Relaxed structures: Li2HgSnTe4

In Li2HgSnTe4, one Hg atom in 4 was replaced by Cd or Au. All runs used one cell of 32 atoms, in which the atoms and the lattice relaxed.

Cd substituting for Hg in Li2HgSnTe4 (I-42m), 1 in 4, relaxed in r2SCAN (VASP):
{"group": "I-4m2", "cell": {"a": 9.055, "c": 25.72}, "sites": [["Cd", "2a", 0, 0, 0], ["Hg", "2b", 0, 0, 0.5], ["Hg", "2c", 0, 0.5, 0.25], ["Hg", "2d", 0, 0.5, 0.75], ["Li", "16j", 0.2492, 0.2504, 0.875], ["Sn", "4e", 0, 0, 0.2498], ["Sn", "4f", 0, 0.5, 0.0001], ["Te", "8i", 0, 0.2434, 0.6847], ["Te", "8i", 0, 0.2437, 0.1845], ["Te", "8i", 0, 0.2561, 0.9349], ["Te", "8i", 0, 0.2562, 0.4345]]}

Cd substituting for Hg in Li2HgSnTe4 (I-42m), 1 in 4, relaxed in PBEsol (VASP):
{"group": "I-4m2", "cell": {"a": 8.997, "c": 25.27}, "sites": [["Cd", "2a", 0, 0, 0], ["Hg", "2b", 0, 0, 0.5], ["Hg", "2c", 0, 0.5, 0.25], ["Hg", "2d", 0, 0.5, 0.75], ["Li", "16j", 0.2494, 0.2505, 0.625], ["Sn", "4e", 0, 0, 0.2497], ["Sn", "4f", 0, 0.5, 0.0002], ["Te", "8i", 0, 0.2449, 0.6839], ["Te", "8i", 0, 0.2456, 0.1835], ["Te", "8i", 0, 0.2544, 0.9339], ["Te", "8i", 0, 0.2545, 0.4336]]}

Au substituting for Hg in Li2HgSnTe4 (I-42m), 1 in 4, relaxed in r2SCAN (VASP):
{"group": "I-4m2", "cell": {"a": 8.967, "c": 25.937}, "sites": [["Au", "2a", 0, 0, 0], ["Hg", "2b", 0, 0, 0.5], ["Hg", "2c", 0, 0.5, 0.25], ["Hg", "2d", 0, 0.5, 0.75], ["Li", "16j", 0.2479, 0.2486, 0.1247], ["Sn", "4e", 0, 0, 0.2511], ["Sn", "4f", 0, 0.5, 0.5007], ["Te", "8i", 0, 0.2433, 0.1852], ["Te", "8i", 0, 0.2456, 0.6839], ["Te", "8i", 0, 0.2462, 0.937], ["Te", "8i", 0, 0.2561, 0.4347]]}

Au substituting for Hg in Li2HgSnTe4 (I-42m), 1 in 4, relaxed in PBEsol (VASP):
{"group": "I-4m2", "cell": {"a": 8.901, "c": 25.549}, "sites": [["Au", "2a", 0, 0, 0], ["Hg", "2b", 0, 0, 0.5], ["Hg", "2c", 0, 0.5, 0.25], ["Hg", "2d", 0, 0.5, 0.75], ["Li", "16j", 0.2471, 0.2489, 0.8756], ["Sn", "4e", 0, 0, 0.2508], ["Sn", "4f", 0, 0.5, 0.5004], ["Te", "8i", 0, 0.2444, 0.9366], ["Te", "8i", 0, 0.2452, 0.1841], ["Te", "8i", 0, 0.2472, 0.6832], ["Te", "8i", 0, 0.2542, 0.4337]]}
